Relaxed structures: amorphous SiO2/HfO2 with an oxide layer of 75% V and 25% Ra

Each slab has the added oxide between SiO2 below and HfO2 above. Learned potentials melted, quenched and relaxed it. DFT then relaxed only its middle, for up to 12 steps.

A slab (Hf24O113Ra2Si24V6), relaxed in r2SCAN:
169
Lattice="10.5 0 0 0 10.5 0 0 0 30" pbc="T T F"
O 8.393 4.509 5.164
O 8.244 7.063 5.154
O 7.973 9.884 5.239
O 0.347 5.81 5.375
O 7.394 2.097 5.506
O 5.726 4.216 5.639
O 3.001 4.612 5.668
Si 9.213 5.822 5.691
O 9.852 1.128 5.843
Si 7.237 3.66 5.943
Si 8.248 0.815 6.015
Si 8.273 8.459 5.996
O 0.649 3.451 6.086
Si 1.443 4.853 6.179
O 4.195 2.248 6.276
Si 4.308 3.884 6.363
O 9.821 8.393 6.432
Si 0.405 1.994 6.723
O 1.873 1.411 6.973
O 1.326 9.439 7.242
O 9.158 5.789 7.317
Si 3.43 1.327 7.363
O 7.431 8.527 7.411
O 3.8 10.243 7.468
O 7.784 0.582 7.569
O 7.485 3.846 7.556
O 1.698 5.361 7.709
Si 0.031 8.687 7.835
O 4.382 4.26 7.966
O 3.086 7.684 8.03
O 10.147 2.132 8.118
Si 2.68 9.255 8.09
Si 8.338 4.94 8.414
Si 7.905 9.722 8.45
Si 1.965 6.646 8.649
O 0.535 7.417 8.706
O 3.798 1.893 8.835
O 9.495 9.501 8.779
Si 4.391 3.334 9.287
O 7.467 5.958 9.371
Si 9.48 2.477 9.522
O 9.302 4.105 9.461
O 2.554 9.662 9.654
O 8.004 1.895 9.836
O 7.133 9.765 9.84
O 5.9 3.447 9.851
O 2.244 6.083 10.118
O 3.424 3.79 10.475
O 10.423 1.725 10.612
Si 6.746 2.382 10.716
Si 7.122 6.486 10.889
O 5.663 1.255 11.044
O 5.519 6.817 11.103
Si 2.563 4.928 11.187
O 7.965 7.828 11.267
Si 2.633 9.565 11.271
Si 7.656 9.406 11.356
O 3.178 8.092 11.675
O 1.117 9.976 11.703
Si 10.409 0.559 11.774
O 1.26 4.166 11.779
O 8.975 10.275 11.788
O 3.706 0.025 11.998
O 7.612 5.405 11.952
O 7.259 2.877 12.141
Si 4.309 7.051 12.187
Si 5.247 0.384 12.331
O 3.493 5.615 12.344
O 6.377 9.687 12.339
Si 7.71 4.179 12.99
O 0.258 1.519 13.065
V 0.427 3.281 13.084
O 9.336 3.888 13.213
O 4.854 7.43 13.656
O 5.264 1.147 13.762
O 6.889 4.371 14.314
O 1.31 3.683 14.383
O 7.331 7.597 14.843
Ra 4.223 4.232 14.915
O 10.161 5.668 14.867
O 7.62 0.968 15.141
V 5.791 7.894 15.14
V 6.066 0.836 15.372
O 2.115 1.234 15.637
O 2.246 6.148 15.684
O 5.695 9.585 15.682
V 0.734 5.112 15.936
O 2.916 9.196 15.946
O 5.371 6.693 16.324
O 5.569 2.145 16.416
Ra 8.031 5.314 16.52
O 10.42 3.748 16.748
V 2.294 0.127 16.758
O 2.436 3.805 16.902
Hf 2.038 7.713 17.028
O 0.752 9.449 17.02
O 0.299 6.349 17.229
O 3.803 0.554 17.74
O 4.788 4.375 18.131
O 3.77 8.2 18.258
O 1.293 0.936 18.434
V 2.749 4.292 18.431
O 6.426 0.59 18.486
Hf 5.076 2.307 18.514
O 2.895 6.093 18.492
Hf 5.077 6.482 18.468
O 6.259 8.25 18.59
Hf 10.432 2.668 18.713
O 9.238 7.894 18.843
O 9.13 1.133 18.886
O 8.929 3.973 18.944
Hf 10.279 9.786 18.875
O 1.259 8.046 18.972
Hf 4.906 9.769 19.041
O 1.103 4.446 19.086
O 6.966 5.954 19.098
O 3.122 2.825 19.332
Hf 0.115 6.327 19.282
O 6.625 2.824 19.914
O 4.591 1.157 20.104
Hf 7.608 7.925 20.095
Hf 7.308 0.819 20.238
Hf 2.318 1.026 20.292
Hf 7.697 4.564 20.34
Hf 2.865 7.656 20.285
O 3.245 9.628 20.321
O 4.589 6.583 20.431
O 8.649 9.787 20.386
O 0.65 2.302 20.64
O 0.698 10.077 20.611
O 9.275 5.902 20.696
O 6.184 9.521 20.788
O 1.324 6.567 20.941
O 6.893 6.817 21.68
O 9.09 8.012 21.942
O 8.508 3.77 22.034
O 3.444 4.384 22.179
O 3.462 1.004 22.339
O 6.075 1.002 22.288
O 8.782 1.107 22.317
O 5.972 4.449 22.298
O 3.511 7.854 22.303
Hf 9.869 9.914 22.253
O 0.69 4.476 22.522
Hf 0.02 6.473 22.505
Hf 4.952 2.73 22.675
Hf 5.058 6.264 22.705
O 0.762 0.818 22.846
Hf 10.119 2.675 22.782
Hf 4.858 9.943 23.017
O 0.783 8.421 23.052
Hf 7.633 7.685 23.376
O 5.657 8.212 23.506
Hf 7.544 4.377 23.7
O 8.937 6.11 23.712
Hf 2.238 4.479 23.824
O 8.372 9.585 23.815
Hf 7.412 1.064 23.853
Hf 2.337 1.2 23.985
Hf 2.478 7.826 23.961
O 3.585 2.8 24.215
O 6.306 2.816 24.183
O 3.663 6.092 24.224
O 6.506 6.051 24.202
O 8.781 2.733 24.334
O 1.208 6.235 24.266
O 1.107 2.809 24.387
O 3.039 9.781 24.41
O 5.795 0.121 24.592

A slab (Hf24O113Ra2Si24V6), relaxed in r2SCAN:
169
Lattice="10.5 0 0 0 10.5 0 0 0 30" pbc="T T F"
O 4.413 2.258 5.208
O 3.94 5.146 5.258
O 2.058 3.404 5.397
O 4.41 7.723 5.512
O 5.436 10.142 5.599
O 2.868 0.084 5.669
Si 3.628 3.621 5.742
O 1.858 6.798 5.667
O 9.622 7.086 5.716
O 0.536 1.276 5.905
O 7.02 7.79 5.874
Si 4.308 0.776 5.957
Si 3.434 6.524 5.994
O 0.703 9.109 6.087
O 10.113 3.799 6.238
Si 5.616 8.594 6.163
Si 0.883 2.815 6.326
O 7.891 5.193 6.347
Si 0.564 7.515 6.344
Si 1.424 10.497 6.405
Si 8.194 6.815 6.468
Si 8.693 3.921 7.011
O 8.135 2.381 7.059
O 3.928 3.719 7.331
O 4.317 1.161 7.548
O 3.536 6.479 7.604
O 1.507 2.741 7.842
O 5.439 8.671 7.78
O 0.491 7.145 7.94
O 1.609 0.13 8.027
O 8.406 7.182 8.048
O 6.822 0.281 8.076
Si 7.302 1.797 8.343
Si 4.563 2.6 8.285
O 6.127 2.892 8.383
O 8.848 4.271 8.572
Si 1.221 1.483 8.829
Si 6.03 9.64 8.93
O 10.136 1.554 9.034
Si 9.74 7.282 8.987
Si 3.646 6.537 9.185
O 5.224 6.568 9.667
O 9.826 8.738 9.698
O 4.085 2.663 9.797
O 2.749 7.751 9.827
O 7.817 1.713 9.891
O 3.043 5.2 9.885
O 7.073 8.938 9.95
O 4.836 10.153 9.916
Si 8.818 4.69 10.123
O 9.687 6.093 10.128
O 1.865 1.571 10.313
Si 9.34 1.797 10.415
O 7.297 5.015 10.616
O 9.465 3.378 10.922
Si 3.168 2.229 11.033
Si 6.023 5.969 10.971
Si 9.968 9.346 11.205
O 9.819 0.5 11.311
Si 2.356 7.961 11.409
Si 3.266 5.099 11.496
Si 4.565 10.13 11.53
Si 7.108 8.706 11.558
O 0.907 8.702 11.68
O 4.873 5.184 11.823
O 3.967 1.106 11.897
O 2.8 3.575 11.898
O 6.583 7.209 11.853
O 3.507 8.979 11.937
O 2.504 6.449 12.087
O 8.649 8.856 12.053
O 6.042 9.796 12.223
O 1.716 0.992 14.025
O 4.216 10.171 14.299
O 7.051 1.715 14.438
O 9.933 2.837 14.359
O 1.836 8.77 14.675
O 7.614 4.779 14.823
V 0.988 2.336 14.879
V 2.595 10.149 14.91
O 2.097 3.691 15.045
Hf 5.942 0.247 15.084
O 6.081 6.937 15.17
Hf 8.19 2.92 15.404
O 4.876 4.352 15.438
O 7.035 9.265 15.562
V 6.3 5.389 15.714
O 0.744 1.689 16.346
V 3.347 4.049 16.28
O 2.807 10.319 16.624
O 8.789 7.733 16.734
V 7.185 7.856 16.675
O 5.534 0.958 16.865
O 8.804 1.82 16.938
O 3.056 5.393 17.128
O 7.016 3.522 17.19
O 3.502 2.716 17.319
O 6.833 5.996 17.266
O 0.556 4.004 17.898
Ra 0.279 9.069 18.029
O 6.596 8.467 18.134
Hf 3.646 0.794 18.216
Hf 7.046 1.625 18.204
Hf 10.39 2.36 18.276
O 1.52 1.197 18.711
O 8.283 0.217 18.831
Hf 7.23 4.666 18.975
O 8.787 5.852 19.149
O 5.52 0.267 19.251
O 8.705 3.066 19.369
O 5.611 5.774 19.543
O 2.704 9.767 19.478
Ra 2.268 4.904 19.7
O 6.298 2.756 19.773
Hf 7.33 9.306 19.908
O 3.645 2.05 19.987
O 9.127 8.551 20.082
O 1.002 7.402 20.337
O 0.493 2.52 20.631
Hf 1.964 1.128 20.736
Hf 9.153 6.723 20.832
O 4.202 7.801 20.816
Hf 5.381 1.341 20.952
V 5.344 6.581 21.037
O 7.02 7.456 21.012
Hf 2.28 8.63 21.073
Hf 9.326 3.433 21.256
O 7.752 4.848 21.339
O 7.06 0.122 21.422
O 10.491 5.048 21.406
O 0.831 10.131 21.427
O 4.225 5.304 21.547
O 3.792 0.089 21.568
O 2.156 1.358 23.084
O 5.658 1.356 23.081
O 9.158 1.356 23.081
O 2.157 6.609 23.091
O 5.656 6.607 23.086
O 9.162 6.606 23.089
O 2.159 4.083 23.283
O 5.658 4.082 23.282
O 9.161 4.081 23.281
O 2.159 9.331 23.28
O 5.66 9.33 23.278
O 9.163 9.329 23.281
Hf 0.409 5.197 23.575
Hf 3.909 5.197 23.574
Hf 7.41 5.195 23.572
Hf 0.411 10.446 23.568
Hf 3.91 10.446 23.566
Hf 7.412 10.444 23.566
Hf 2.158 2.609 24.669
Hf 5.659 2.607 24.667
Hf 9.159 2.607 24.667
Hf 2.159 7.862 24.674
Hf 5.66 7.86 24.67
Hf 9.162 7.859 24.672
O 0.406 1.313 25.04
O 3.911 1.315 25.037
O 7.409 1.315 25.035
O 0.407 6.564 25.049
O 3.915 6.566 25.046
O 7.407 6.567 25.041
O 0.409 3.754 25.097
O 3.908 3.755 25.097
O 7.409 3.755 25.095
O 0.412 9.006 25.097
O 3.909 9.008 25.093
O 7.411 9.007 25.093

A slab (Hf24O113Ra2Si24V6), relaxed in r2SCAN:
169
Lattice="10.5 0 0 0 10.5 0 0 0 30" pbc="T T F"
O 0.461 9.756 5.172
O 0.655 1.933 5.277
O 9.621 7.134 5.367
O 3.019 0.403 5.604
O 9.746 4.379 5.671
Si 1.363 0.512 5.781
Si 9.87 8.713 5.865
O 8.379 9.39 5.855
Si 10.28 2.947 6.262
Si 9.252 5.818 6.315
O 5.738 10.232 6.284
O 7.651 5.815 6.72
O 3.642 8.702 6.723
Si 4.124 10.233 6.662
O 8.962 2.128 6.8
O 4.944 6.432 6.798
Si 7.14 9.61 6.912
O 2.16 6.698 7.261
O 0.056 8.493 7.318
O 1.25 0.537 7.397
Si 3.674 7.267 7.433
Si 6.43 6.566 7.513
O 0.745 3.134 7.577
O 6.796 8.162 7.576
O 10.139 5.967 7.671
Si 0.728 7.141 7.913
O 7.773 0.113 8.026
O 4.055 0.388 8.155
Si 8.644 1.46 8.252
Si 0.999 1.764 8.434
O 6.143 5.999 9.034
O 3.961 7.389 9.028
O 10.063 1.274 9.052
O 7.962 2.617 9.347
O 2.263 1.79 9.424
O 0.737 7.321 9.501
Si 3.386 0.61 9.629
Si 5.106 6.738 9.996
O 8.731 8.271 10.319
O 4.76 0.98 10.388
O 2.704 9.864 10.433
Si 10.22 7.72 10.699
Si 8.203 3.463 10.758
O 6.047 7.828 10.755
O 9.763 3.944 10.902
O 4.713 5.484 10.981
O 7.227 4.779 11.135
O 7.009 10.164 11.136
Si 7.413 8.581 11.247
O 1.788 4.869 11.529
O 0.571 8.817 11.493
Si 5.599 0.334 11.58
O 10.005 6.41 11.621
Si 0.15 4.949 11.807
Si 2.156 9.091 11.777
O 3.146 7.764 11.936
O 2.607 1.504 12.057
O 7.98 2.528 12.074
Si 5.905 5.161 12.086
O 4.79 9.74 12.462
O 5.702 1.514 12.648
O 7.809 8.169 12.762
O 5.443 6.445 13.061
Si 6.787 2.552 13.163
O 5.977 3.966 13.176
Si 2.081 4.758 13.158
Si 3.962 7.143 13.211
O 1.985 9.697 13.28
O 0.436 4.709 13.442
V 2.603 1.694 13.627
O 2.819 3.475 13.777
O 2.904 6.025 13.804
Si 4.65 9.851 14.084
O 1.006 1.501 14.253
V 8.549 7.615 14.319
O 10.22 8.084 14.434
O 4.143 8.297 14.39
O 9.038 0.083 14.454
O 3.742 0.617 14.538
O 7.277 2.039 14.614
O 8.138 5.897 14.553
Hf 0.468 10.025 14.649
O 6.09 10.093 14.776
V 7.576 0.41 15.267
O 7.837 8.403 15.511
V 7.766 4.837 15.985
O 8.964 3.765 16.089
O 6.24 3.93 16.1
O 3.654 3.054 16.27
O 0.904 10.289 16.508
Ra 0.897 3.058 16.721
Ra 2.808 7.236 16.674
O 7.788 0.536 16.888
V 4.887 3.519 17.185
O 7.792 5.833 17.326
O 0.976 5.572 17.4
O 4.2 10.251 17.492
O 4.474 5.084 17.778
O 4.831 2.358 18.557
O 2.03 8.772 18.568
Hf 0.898 10.383 18.619
O 7.302 2.527 18.797
O 9.535 9.71 18.768
V 4.341 0.423 18.921
O 10.006 1.702 18.914
Hf 8.084 0.699 19.075
O 2.574 1.169 19.108
O 9.665 7.169 19.089
O 6.158 7.36 19.15
O 6.11 0.089 19.3
Hf 0.734 5.782 19.284
Hf 7.943 6.117 19.354
O 2.758 6.486 19.393
O 1.299 3.876 19.741
Hf 4.681 5.833 19.711
O 9.391 4.736 19.845
O 6.519 4.832 20.042
O 4.133 9.568 20.179
Hf 6.125 2.891 20.383
Hf 9.877 2.916 20.513
O 4.158 4.141 20.543
Hf 2.517 8.267 20.5
Hf 2.732 2.675 20.591
Hf 9.64 8.568 20.575
Hf 6.115 8.77 20.589
O 0.909 9.63 20.614
O 7.935 9.736 20.683
O 4.511 1.672 21.049
O 8.031 1.95 21.027
O 0.859 7.061 21.059
O 7.928 7.211 21.076
O 4.479 7.266 21.131
O 0.956 1.857 21.186
O 2.69 3.063 22.716
O 6.192 3.064 22.717
O 9.693 3.062 22.719
O 2.693 8.313 22.714
O 6.196 8.315 22.713
O 9.696 8.315 22.712
O 2.692 0.536 22.909
O 6.195 0.538 22.911
O 9.692 0.535 22.913
O 2.693 5.787 22.912
O 6.191 5.786 22.911
O 9.69 5.786 22.913
Hf 0.942 1.65 23.201
Hf 4.444 1.651 23.198
Hf 7.944 1.651 23.202
Hf 0.942 6.9 23.197
Hf 4.442 6.902 23.198
Hf 7.94 6.9 23.199
Hf 2.692 4.314 24.301
Hf 6.19 4.314 24.301
Hf 9.691 4.314 24.303
Hf 2.692 9.564 24.299
Hf 6.194 9.565 24.299
Hf 9.693 9.562 24.3
O 0.943 0.209 24.726
O 4.442 0.21 24.723
O 7.942 0.211 24.728
O 0.942 3.018 24.674
O 4.442 3.018 24.671
O 7.944 3.019 24.674
O 0.942 5.46 24.724
O 4.442 5.46 24.726
O 7.939 5.46 24.727
O 0.942 8.268 24.668
O 4.445 8.27 24.669
O 7.943 8.269 24.67

A slab (Hf24O113Ra2Si24V6), relaxed in r2SCAN:
169
Lattice="10.5 0 0 0 10.5 0 0 0 30" pbc="T T F"
O 3.448 8.718 5.177
O 0.634 7.739 5.331
O 6.03 9.548 5.306
O 8.596 8.468 5.665
O 4.009 0.845 5.773
O 7.993 0.663 5.938
Si 2.166 7.961 5.902
Si 4.506 9.771 5.888
O 9.42 3.087 6.056
O 9.349 5.873 6.148
O 2.666 6.396 6.129
Si 7.485 9.611 6.079
O 3.148 3.468 6.24
Si 9.773 7.464 6.221
O 10.472 0.589 6.322
Si 9.185 1.55 6.616
Si 3.411 1.947 6.835
Si 2.521 4.906 6.837
Si 9.834 4.478 6.862
O 0.948 4.583 7.011
O 1.863 9.152 7.017
Si 1.078 0.036 7.378
O 2.069 1.305 7.494
O 4.611 9.432 7.486
O 7.209 9.273 7.642
O 10.144 7.732 7.798
O 4.399 2.02 8.133
O 8.902 1.745 8.216
O 3.348 5.159 8.194
O 9.188 4.302 8.35
Si 5.838 8.989 8.44
O 0.243 10.16 8.718
O 5.655 7.423 8.829
Si 10.228 8.681 9.117
Si 9.344 2.951 9.195
O 0.379 2.663 9.571
Si 4.856 2.291 9.657
O 6.422 2.623 9.672
Si 3.259 4.929 9.821
O 5.914 9.689 9.916
O 6.612 5.232 10.002
O 4.145 3.642 10.139
O 8.929 8.904 10.124
Si 5.643 6.512 10.159
O 0.677 8.293 10.422
O 8.582 3.382 10.539
O 1.809 4.609 10.535
O 4.083 6.146 10.478
Si 7.021 3.798 10.633
Si 1.156 3.136 10.898
O 4.636 1.29 10.953
O 2.32 2.098 11.19
O 6.201 7.44 11.347
Si 5.884 9.031 11.415
Si 10.015 8.997 11.394
O 10.32 0.064 11.751
Si 3.542 1.65 12.113
O 4.447 9.219 12.116
O 0.157 2.821 12.154
O 6.608 3.76 12.189
O 6.975 9.569 12.508
Si 9.951 1.402 12.582
O 8.359 1.622 12.659
O 9.665 8.162 12.708
O 2.985 0.518 13.1
O 4.145 2.869 13.084
O 2.441 8.283 13.471
Hf 6.929 2.466 13.64
V 3.531 9.399 13.681
Si 6.476 9.838 14.029
O 5.926 0.854 14.076
O 10.361 1.115 14.132
O 0.498 6.122 14.146
V 9.939 7.291 14.238
O 5.269 8.873 14.542
O 4.041 5.311 14.595
V 4.186 3.713 14.654
O 8.511 6.724 14.874
O 7.766 9.646 15.042
O 5.902 3.51 15.283
O 8.174 2.284 15.355
Si 9.703 1.719 15.467
O 10.372 8.741 15.462
O 2.853 9.879 15.453
O 3.032 3.055 15.682
O 0.127 2.847 16.042
Ra 6.127 6.84 16.072
Si 8.993 9.446 16.054
O 9.734 0.38 16.466
Hf 1.446 9.735 16.663
O 0.542 5.285 16.88
O 1.963 7.746 16.863
Hf 6.871 2.91 17.094
Hf 1.612 3.345 17.163
O 1.872 1.19 17.424
O 2.931 5.03 17.425
O 8.568 8.635 17.357
V 1.672 6.277 17.6
O 4.624 1.171 17.683
O 8.292 3.977 17.853
O 7.226 1.137 17.988
O 5.52 3.756 18.191
O 5.621 9.028 18.201
V 3.264 1.086 18.534
O 0.473 9.559 18.746
O 3.024 9.797 18.797
O 2.971 2.929 18.883
O 0.384 3.398 18.932
O 5.408 6.435 18.948
V 6.491 10.326 18.914
O 0.386 6.57 18.989
Hf 4.16 4.751 19.25
Hf 9.381 4.958 19.248
O 2.928 6.629 19.157
Hf 9.334 8.468 19.251
O 8.291 6.768 19.406
Hf 4.251 8.163 19.536
O 7.909 9.732 19.805
O 5.596 0.478 20.129
O 2.655 1.141 20.436
O 7.955 4.601 20.546
Hf 1.467 9.96 20.533
Ra 8.044 1.987 20.632
Hf 1.506 2.927 20.555
Hf 6.662 6.19 20.607
O 2.601 4.677 20.701
Hf 1.554 6.484 20.709
O 2.647 8.319 20.912
O 0.098 4.811 21.049
O 5.258 4.795 21.004
O 5.468 7.972 21.047
O 0.013 8.255 21.029
O 0.182 1.221 21.06
O 6.588 2.945 22.725
O 1.338 2.955 22.724
O 1.34 6.444 22.719
O 6.589 6.447 22.722
O 1.34 9.947 22.723
O 6.59 9.941 22.724
O 4.062 2.945 22.918
O 9.31 2.95 22.915
O 4.064 6.445 22.915
O 9.313 6.447 22.912
O 4.064 9.944 22.915
O 9.316 9.95 22.918
Hf 5.179 1.194 23.209
Hf 10.428 1.2 23.208
Hf 5.179 4.696 23.207
Hf 10.431 4.699 23.205
Hf 5.182 8.194 23.208
Hf 10.431 8.196 23.203
Hf 2.594 2.946 24.306
Hf 7.844 2.947 24.308
Hf 2.595 6.444 24.303
Hf 7.847 6.445 24.305
Hf 2.595 9.943 24.305
Hf 7.845 9.945 24.307
O 1.302 1.202 24.677
O 3.741 1.193 24.731
O 6.551 1.196 24.678
O 8.992 1.198 24.733
O 1.303 4.702 24.681
O 3.744 4.695 24.732
O 6.554 4.699 24.678
O 8.995 4.697 24.731
O 1.304 8.196 24.675
O 3.744 8.194 24.732
O 6.554 8.197 24.681
O 8.995 8.195 24.728

A slab (Hf24O113Ra2Si24V6), relaxed in r2SCAN:
169
Lattice="10.5 0 0 0 10.5 0 0 0 30" pbc="T T F"
O 0.962 0.732 5.23
O 6.463 9.793 5.177
O 8.982 10.395 5.237
O 8.366 7.775 5.415
O 3.79 0.089 5.458
O 9.45 2.54 5.478
O 7.145 3.904 5.558
Si 9.97 1.032 5.838
O 9.337 5.275 5.787
Si 7.912 9.303 5.756
O 4.889 5.607 5.861
O 4.597 8.189 5.905
Si 5.062 9.721 6.015
Si 2.286 0.317 6.094
O 4.737 3.018 6.101
Si 8.681 3.822 6.125
Si 5.747 4.28 6.292
Si 9.066 6.73 6.469
Si 4.341 6.861 6.766
O 0.046 7.358 6.8
O 1.889 9.407 6.806
O 2.49 1.681 6.968
O 2.732 6.909 7.111
Si 3.699 2.698 7.29
Si 1.471 7.931 7.363
O 7.829 9.237 7.389
O 9.979 0.842 7.454
O 5.452 10.163 7.554
O 8.748 3.639 7.745
O 8.011 6.479 7.729
O 3.157 4.156 7.831
O 6.177 4.528 7.843
O 5.326 6.929 8.075
Si 6.609 5.971 8.45
Si 6.807 9.943 8.444
O 4.516 2.015 8.509
O 0.675 4.201 8.469
O 7.704 0.703 8.951
Si 9.349 0.757 8.957
Si 9.732 3.687 9.031
O 1.197 8.058 8.955
Si 2.16 4.108 9.094
O 9.736 2.18 9.664
O 2.186 2.588 9.666
O 6.463 8.997 9.69
O 9.914 9.918 9.726
Si 3.66 1.963 9.948
O 6.834 5.912 9.997
O 9.363 4.791 10.153
O 2.872 5.047 10.236
Si 0.321 8.627 10.187
O 3.373 0.449 10.373
O 9.94 7.385 10.842
O 4.046 8.54 10.846
O 4.209 2.959 11.138
Si 5.643 8.819 11.055
O 1.444 9.193 11.236
Si 2.977 9.687 11.316
Si 9.543 5.858 11.364
Si 3.797 4.516 11.516
Si 6.583 6.069 11.568
O 5.242 5.202 11.88
O 6.258 7.606 11.909
O 5.807 10.174 11.932
O 8.091 5.789 12.174
O 0.202 5.306 12.352
O 2.812 4.831 12.769
O 3.345 10.124 12.844
Si 4.901 10.403 13.262
Si 1.408 5.286 13.458
O 5.147 1.422 13.75
O 1.404 6.862 14.03
O 5.38 9.336 14.37
O 1.137 4.309 14.701
O 6.838 6.652 14.707
O 4.121 3.554 15.216
O 6.759 3.982 15.153
V 4.68 2.059 15.336
V 0.389 7.529 15.322
V 7.773 5.325 15.393
V 5.676 7.915 15.373
O 10.475 9.138 15.351
O 9.046 3.676 15.479
O 9.504 6.503 15.469
O 4.297 7.13 15.686
O 8.409 0.977 15.793
O 3.436 1.082 15.921
V 7.806 2.552 16.14
Hf 0.556 3.422 16.38
O 6.016 1.978 16.554
O 6.277 8.473 16.825
O 1.079 7.282 16.897
O 0.44 1.375 17.026
O 7.622 5.583 17.007
Hf 9.482 10.368 17.145
O 2.235 3.219 17.372
O 8.824 8.473 17.472
Ra 4.361 5.047 17.572
O 8.086 2.736 17.75
O 10.361 4.716 17.666
Hf 2.582 1.222 17.769
Hf 9.464 6.541 17.802
O 2.867 9.721 17.977
Hf 1.837 8.188 18.643
O 8.223 0.225 18.651
O 4.292 1.523 18.752
Hf 6.434 1.68 18.837
Hf 6.972 8.552 18.84
O 0.337 9.903 18.897
O 5.868 3.553 19.264
O 8.172 6.655 19.325
O 0.141 7.233 19.324
O 5.557 7.306 19.313
O 5.782 10.193 19.321
O 2.967 6.859 19.386
O 3.116 4.189 19.945
O 2.11 1.089 19.976
Ra 0.625 3.657 20.11
Hf 4.062 0.104 20.434
V 0.887 10.343 20.449
O 7.34 1.701 20.637
O 2.273 9.203 20.589
O 7.809 8.822 20.707
Hf 4.648 3.637 20.818
Hf 4.298 7.142 20.805
Hf 9.311 7.22 20.896
Hf 8.428 0.199 20.998
O 10.274 1.171 21.038
O 4.771 1.687 21.393
O 4.827 8.96 21.41
O 10.279 9.082 21.376
O 5.16 5.481 21.451
O 10.172 5.568 21.459
O 8.939 0.157 23.039
O 8.939 3.653 23.04
O 8.941 7.151 23.037
O 3.686 0.151 23.053
O 3.687 3.64 23.06
O 3.689 7.139 23.053
O 0.964 0.153 23.249
O 6.21 0.153 23.237
O 6.212 3.651 23.243
O 6.213 7.149 23.233
O 0.967 7.153 23.244
O 0.965 3.651 23.252
Hf 5.092 1.901 23.539
Hf 10.348 1.903 23.531
Hf 5.094 5.399 23.538
Hf 10.35 5.403 23.527
Hf 5.096 8.899 23.53
Hf 10.351 8.903 23.528
Hf 2.432 0.149 24.64
Hf 7.68 0.153 24.622
Hf 2.43 3.648 24.644
Hf 7.683 3.653 24.624
Hf 2.431 7.148 24.638
Hf 7.683 7.152 24.619
O 3.723 1.893 25.017
O 8.97 1.907 24.996
O 3.722 5.397 25.012
O 8.971 5.407 24.991
O 3.723 8.894 25.001
O 8.97 8.903 24.989
O 1.28 1.9 25.068
O 6.531 1.903 25.058
O 1.279 5.403 25.064
O 6.532 5.406 25.058
O 1.28 8.9 25.066
O 6.532 8.903 25.052
